Relaxed surfaces of Ge2MoO6 (C2/c)

Miller indices refer to the conventional cell with roughly a = 10.1 Å, b = 9.2 Å, c = 5.7 Å, beta = 109.6°. A slab's termination, or an adsorbate's site, needn't be the most stable one. Unless it was free, the lattice is the bulk crystal's, which may come from another functional.

A (110) slab with H2O added as an adsorbate (16 Ge, 2 H, 8 Mo and 49 O atoms, net moment 8 μB), relaxed in r2SCAN+U with the first 24 atoms held:
75
Lattice="-3.977 6.4934 0 -7.3201 -6.4934 0 0 0 26.1556" pbc="T T F"
Ge -6.856 -5.016 5.704
Ge -5.187 1.482 5.71
O -9.343 0.535 6.173
O -3.696 0.539 6.172
O -9.085 -2.778 6.28
O -3.435 -2.78 6.278
O -6.413 0.427 6.564
O -0.765 0.428 6.562
Ge -7.995 0.418 7.241
Ge -2.346 0.419 7.24
O -6.897 -3.675 7.623
O -5.225 2.819 7.623
Mo -8.773 -2.765 7.915
Mo -3.126 -2.764 7.914
O -8.066 -0.995 8.277
O -2.419 -0.994 8.275
O -8.15 1.903 8.299
O -2.502 1.903 8.299
O -4.831 -2.19 8.89
O -3.159 4.303 8.889
Mo -5.907 -4.024 9.127
Mo -4.236 2.47 9.126
O -10.36 0.647 9.341
O -4.713 0.648 9.342
O -6.092 3.285 9.828
O -7.758 -3.209 9.857
Ge -10.535 -0.888 10.12
Ge -4.865 -0.885 10.114
O -5.376 -3.762 10.938
O -3.719 2.728 10.944
O -6.381 -0.889 10.959
O -4.721 5.577 10.973
Ge -7.71 -1.998 11.116
Ge -6.053 4.45 11.139
O -9.225 -1.16 11.233
O -3.559 -1.133 11.218
O -2.063 1.17 12.426
Ge -5.233 -4.496 12.526
O -7.719 1.112 12.45
Ge -3.582 2.009 12.539
O -6.568 -5.604 12.674
O -7.562 -2.697 12.735
O -4.874 0.86 12.74
O -5.961 3.659 12.673
Ge -0.756 0.868 13.52
Ge -6.401 0.888 13.556
O -5.201 -3.321 13.821
O -3.505 3.157 13.876
O -0.919 -0.661 14.305
O -6.571 -0.644 14.35
Mo -7.023 -2.475 14.526
Mo -5.329 3.991 14.501
O -8.11 -4.324 14.764
O -6.428 2.179 14.798
O -8.745 -1.919 15.408
O -3.201 -1.914 15.363
O -8.899 0.984 15.438
O -3.24 0.995 15.481
Mo -2.455 2.741 15.782
Mo -8.138 2.772 15.766
O -6.027 -2.805 16.053
O -4.295 3.74 16.212
Ge -3.279 -0.48 16.425
Ge -8.84 -0.428 16.453
O -10.333 -0.501 17.347
O -4.739 -0.504 17.331
O -1.824 -0.519 17.411
O -7.81 2.736 17.399
O -2.086 2.73 17.419
O -7.454 -0.496 17.465
Ge -4.389 4.92 17.652
Ge -6.074 -1.578 17.968
H -2.61 3.291 19.272
O -3.17 3.842 19.837
H -3.822 3.238 20.206

A (110) slab with H2O added as an adsorbate (16 Ge, 2 H, 8 Mo and 49 O atoms, net moment 8 μB), relaxed in r2SCAN+U with the first 24 atoms held:
75
Lattice="-3.977 6.4934 0 -7.3201 -6.4934 0 0 0 26.1556" pbc="T T F"
Ge -6.856 -5.016 5.704
Ge -5.187 1.482 5.71
O -9.343 0.535 6.173
O -3.696 0.539 6.172
O -9.085 -2.778 6.28
O -3.435 -2.78 6.278
O -6.413 0.427 6.564
O -0.765 0.428 6.562
Ge -7.995 0.418 7.241
Ge -2.346 0.419 7.24
O -6.897 -3.675 7.623
O -5.225 2.819 7.623
Mo -8.773 -2.765 7.915
Mo -3.126 -2.764 7.914
O -8.066 -0.995 8.277
O -2.419 -0.994 8.275
O -8.15 1.903 8.299
O -2.502 1.903 8.299
O -4.831 -2.19 8.89
O -3.159 4.303 8.889
Mo -5.907 -4.024 9.127
Mo -4.236 2.47 9.126
O -10.36 0.647 9.341
O -4.713 0.648 9.342
O -6.097 3.286 9.844
O -7.762 -3.207 9.853
Ge -10.515 -0.887 10.117
Ge -4.877 -0.886 10.116
O -5.396 -3.764 10.934
O -3.739 2.742 10.937
O -6.39 -0.894 10.96
O -4.715 5.607 10.954
Ge -7.709 -2.02 11.139
Ge -6.041 4.491 11.108
O -9.222 -1.167 11.24
O -3.571 -1.147 11.23
O -7.737 1.132 12.42
O -2.079 1.18 12.412
Ge -5.259 -4.486 12.531
Ge -3.597 2.018 12.533
O -6.586 -5.601 12.709
O -7.562 -2.731 12.738
O -4.918 0.896 12.696
O -5.91 3.765 12.708
Ge -6.434 0.873 13.537
Ge -0.788 0.898 13.537
O -5.184 -3.283 13.793
O -3.551 3.222 13.806
O -6.574 -0.643 14.343
O -0.96 -0.643 14.302
Mo -5.42 4.031 14.512
Mo -7.038 -2.476 14.56
O -6.49 2.197 14.748
O -8.145 -4.3 14.774
O -3.215 0.995 15.312
O -8.783 -1.908 15.4
O -3.179 -1.901 15.354
O -8.89 0.995 15.379
Mo -8.184 2.758 15.746
Mo -2.536 2.77 15.721
O -6.048 -2.868 16.011
O -4.433 3.68 16.024
Ge -8.972 -0.413 16.426
Ge -3.324 -0.395 16.376
O -10.571 -0.433 17.069
O -4.899 -0.298 17.055
O -7.783 2.704 17.375
O -2.308 2.726 17.372
O -1.994 -0.542 17.472
O -7.681 -0.42 17.561
Ge -4.477 4.995 17.896
Ge -6.09 -0.994 18.288
H -6.806 1.501 18.664
H -5.277 1.482 18.834
O -6.086 1.055 19.145

A (110) slab with NH3 added as an adsorbate (16 Ge, 3 H, 8 Mo, 1 N and 48 O atoms, net moment 8 μB), relaxed in r2SCAN+U with the first 24 atoms held:
76
Lattice="-3.977 6.4934 0 -7.3201 -6.4934 0 0 0 26.1556" pbc="T T F"
Ge -6.856 -5.016 5.704
Ge -5.187 1.482 5.71
O -9.343 0.535 6.173
O -3.696 0.539 6.172
O -9.085 -2.778 6.28
O -3.435 -2.78 6.278
O -6.413 0.427 6.564
O -0.765 0.428 6.562
Ge -7.995 0.418 7.241
Ge -2.346 0.419 7.24
O -6.897 -3.675 7.623
O -5.225 2.819 7.623
Mo -8.773 -2.765 7.915
Mo -3.126 -2.764 7.914
O -8.066 -0.995 8.277
O -2.419 -0.994 8.275
O -8.15 1.903 8.299
O -2.502 1.903 8.299
O -4.831 -2.19 8.89
O -3.159 4.303 8.889
Mo -5.907 -4.024 9.127
Mo -4.236 2.47 9.126
O -10.36 0.647 9.341
O -4.713 0.648 9.342
O -6.094 3.287 9.845
O -7.762 -3.207 9.855
Ge -10.514 -0.887 10.116
Ge -4.877 -0.886 10.116
O -5.396 -3.765 10.932
O -3.734 2.74 10.938
O -6.389 -0.895 10.961
O -4.714 5.607 10.954
Ge -7.709 -2.021 11.143
Ge -6.039 4.491 11.111
O -9.222 -1.165 11.239
O -3.57 -1.15 11.23
O -7.733 1.137 12.417
O -2.08 1.165 12.418
Ge -5.257 -4.483 12.53
Ge -3.596 2.009 12.531
O -6.584 -5.598 12.709
O -7.57 -2.724 12.745
O -4.915 0.886 12.697
O -5.9 3.766 12.712
Ge -6.433 0.87 13.535
Ge -0.784 0.894 13.54
O -5.183 -3.268 13.78
O -3.547 3.197 13.819
O -0.948 -0.651 14.301
O -6.572 -0.638 14.357
Mo -5.403 4.023 14.517
Mo -7.034 -2.473 14.567
O -6.474 2.196 14.744
O -8.148 -4.303 14.776
O -8.875 0.992 15.318
O -8.795 -1.908 15.417
O -3.159 -1.909 15.374
O -3.207 0.968 15.362
Mo -8.171 2.761 15.734
Mo -2.531 2.751 15.741
O -6.038 -2.882 15.994
O -4.419 3.67 16.036
Ge -9.086 -0.394 16.35
Ge -3.301 -0.42 16.424
O -10.699 -0.364 16.942
O -4.847 -0.365 17.159
O -7.812 2.645 17.362
O -2.27 2.718 17.385
O -2.016 -0.624 17.56
O -7.866 -0.505 17.619
Ge -4.446 4.993 17.9
H -7.702 0.325 18.101
Ge -5.603 -1.101 18.662
H -5.528 1.396 19.053
N -5.933 0.544 19.417
H -6.224 0.64 20.379

A (110) slab with NH3 added as an adsorbate (16 Ge, 3 H, 8 Mo, 1 N and 48 O atoms, net moment 8 μB), relaxed in r2SCAN+U with the first 24 atoms held:
76
Lattice="-3.977 6.4934 0 -7.3201 -6.4934 0 0 0 26.1556" pbc="T T F"
Ge -6.856 -5.016 5.704
Ge -5.187 1.482 5.71
O -9.343 0.535 6.173
O -3.696 0.539 6.172
O -9.085 -2.778 6.28
O -3.435 -2.78 6.278
O -6.413 0.427 6.564
O -0.765 0.428 6.562
Ge -7.995 0.418 7.241
Ge -2.346 0.419 7.24
O -6.897 -3.675 7.623
O -5.225 2.819 7.623
Mo -8.773 -2.765 7.915
Mo -3.126 -2.764 7.914
O -8.066 -0.995 8.277
O -2.419 -0.994 8.275
O -8.15 1.903 8.299
O -2.502 1.903 8.299
O -4.831 -2.19 8.89
O -3.159 4.303 8.889
Mo -5.907 -4.024 9.127
Mo -4.236 2.47 9.126
O -10.36 0.647 9.341
O -4.713 0.648 9.342
O -6.097 3.286 9.843
O -7.762 -3.207 9.853
Ge -10.515 -0.887 10.117
Ge -4.878 -0.886 10.116
O -5.394 -3.766 10.934
O -3.739 2.743 10.938
O -6.39 -0.896 10.961
O -4.715 5.608 10.954
Ge -7.709 -2.021 11.141
Ge -6.041 4.492 11.106
O -9.222 -1.166 11.24
O -3.571 -1.147 11.229
O -7.736 1.129 12.424
O -2.079 1.18 12.41
Ge -5.257 -4.488 12.531
Ge -3.597 2.017 12.534
O -6.584 -5.602 12.712
O -7.565 -2.735 12.739
O -4.917 0.895 12.695
O -5.908 3.764 12.706
Ge -6.431 0.871 13.54
Ge -0.788 0.899 13.537
O -5.182 -3.285 13.792
O -3.551 3.219 13.81
O -6.57 -0.647 14.343
O -0.96 -0.643 14.299
Mo -5.421 4.032 14.508
Mo -7.038 -2.478 14.561
O -6.483 2.195 14.748
O -8.15 -4.301 14.776
O -3.179 -1.898 15.337
O -3.222 0.998 15.315
O -8.778 -1.909 15.413
O -8.879 0.989 15.401
Mo -8.181 2.758 15.743
Mo -2.538 2.77 15.724
O -6.051 -2.882 16.007
O -4.433 3.692 16.028
Ge -8.96 -0.419 16.449
Ge -3.334 -0.399 16.37
O -4.911 -0.317 17.038
O -10.566 -0.437 17.084
O -2.316 2.723 17.377
O -7.769 2.75 17.369
O -2.008 -0.553 17.473
O -7.684 -0.419 17.598
Ge -4.483 4.982 17.879
Ge -6.078 -1.024 18.295
H -6.558 1.553 18.638
H -5.006 1.319 19.142
N -5.955 0.968 19.215
H -6.263 1.051 20.177

A (110) slab (16 Ge, 8 Mo and 48 O atoms, net moment 8 μB), relaxed in r2SCAN+U with the first 24 atoms held:
72
Lattice="-3.977 6.4934 0 -7.3201 -6.4934 0 0 0 26.1556" pbc="T T F"
Ge -6.856 -5.016 5.704
Ge -5.187 1.482 5.71
O -9.343 0.535 6.173
O -3.696 0.539 6.172
O -9.085 -2.778 6.28
O -3.435 -2.78 6.278
O -6.413 0.427 6.564
O -0.765 0.428 6.562
Ge -7.995 0.418 7.241
Ge -2.346 0.419 7.24
O -6.897 -3.675 7.623
O -5.225 2.819 7.623
Mo -8.773 -2.765 7.915
Mo -3.126 -2.764 7.914
O -8.066 -0.995 8.277
O -2.419 -0.994 8.275
O -8.15 1.903 8.299
O -2.502 1.903 8.299
O -4.831 -2.19 8.89
O -3.159 4.303 8.889
Mo -5.907 -4.024 9.127
Mo -4.236 2.47 9.126
O -10.36 0.647 9.341
O -4.713 0.648 9.342
O -7.765 -3.208 9.847
O -6.095 3.286 9.846
Ge -10.521 -0.887 10.116
Ge -4.874 -0.886 10.116
O -5.403 -3.758 10.936
O -3.733 2.736 10.936
O -6.39 -0.891 10.956
O -4.719 5.603 10.954
Ge -7.712 -2.012 11.122
Ge -6.041 4.483 11.12
O -9.222 -1.158 11.235
O -3.574 -1.156 11.234
O -7.733 1.159 12.42
O -2.084 1.16 12.419
Ge -5.266 -4.481 12.534
Ge -3.594 2.013 12.534
O -6.588 -5.601 12.7
O -7.574 -2.737 12.718
O -4.916 0.893 12.699
O -5.903 3.76 12.718
Ge -6.433 0.888 13.539
Ge -0.785 0.889 13.538
O -5.212 -3.284 13.808
O -3.541 3.21 13.807
O -6.594 -0.646 14.312
O -0.946 -0.645 14.312
Mo -7.071 -2.468 14.529
Mo -5.4 4.027 14.528
O -8.148 -4.301 14.765
O -6.475 2.192 14.765
O -8.804 -1.9 15.356
O -3.156 -1.9 15.356
O -8.887 0.997 15.378
O -3.242 0.998 15.378
Mo -4.203 -3.727 15.74
Mo -2.533 2.767 15.74
O -6.081 -2.817 16.031
O -4.409 3.679 16.03
Ge -8.959 -0.416 16.414
Ge -3.312 -0.415 16.414
O -10.539 -0.425 17.094
O -4.891 -0.426 17.096
O -7.871 2.78 17.376
O -2.224 2.781 17.376
O -7.61 -0.535 17.482
O -1.962 -0.534 17.48
Ge -6.121 -1.478 17.948
Ge -4.449 5.017 17.947
